Relaxed structures: Rb2OsO2F4

In Rb2OsO2F4, a fraction x of the Rb atoms was replaced by Cs. Every composition used one cell of 9 atoms with 2 of these sites, and the atoms and the lattice relaxed.

Rb2OsO2F4 (C2/m), relaxed in LDA (Quantum ESPRESSO):
{"group": "C2/m", "cell": {"a": 9.814, "b": 5.951, "c": 4.577, "beta": 90.44}, "sites": [["F", "8j", 0.086, 0.2462, 0.7822], ["O", "4i", 0.1382, 0, 0.2395], ["Os", "2a", 0, 0, 0], ["Rb", "4i", 0.1634, 0.5, 0.295]]}

CsRbOsO2F4 (Cm), relaxed in PBEsol (our DFT code):
{"group": "Cm", "cell": {"a": 10.342, "b": 6.228, "c": 4.934, "beta": 91.18}, "sites": [["Cs", "2a", 0.3358, 0, 0.6988], ["F", "4b", 0.0827, 0.2362, 0.7979], ["F", "4b", 0.417, 0.2667, 0.2074], ["O", "2a", 0.1315, 0, 0.2266], ["O", "2a", 0.3683, 0.5, 0.7745], ["Os", "2a", 0.4998, 0.5, 0.0011], ["Rb", "2a", 0.165, 0.5, 0.2883]]}

CsRbOsO2F4 (Cm), relaxed in LDA (Quantum ESPRESSO):
{"group": "Cm", "cell": {"a": 10.119, "b": 6.071, "c": 4.674, "beta": 90.22}, "sites": [["Cs", "2a", 0.3352, 0, 0.7029], ["F", "4b", 0.0831, 0.2428, 0.7848], ["F", "4b", 0.4172, 0.2616, 0.2177], ["O", "2a", 0.1352, 0, 0.2293], ["O", "2a", 0.3653, 0.5, 0.767], ["Os", "2a", 0, 0, 0.999], ["Rb", "2a", 0.1636, 0.5, 0.2969]]}

Cs2OsO2F4 (C2/m), relaxed in LDA (SIESTA):
{"group": "C2/m", "cell": {"a": 10.322, "b": 6.163, "c": 4.711, "beta": 90.05}, "sites": [["Cs", "4i", 0.1644, 0.5, 0.7092], ["F", "8j", 0.0816, 0.2364, 0.2172], ["O", "4i", 0.1327, 0, 0.7718], ["Os", "2a", 0, 0, 0]]}
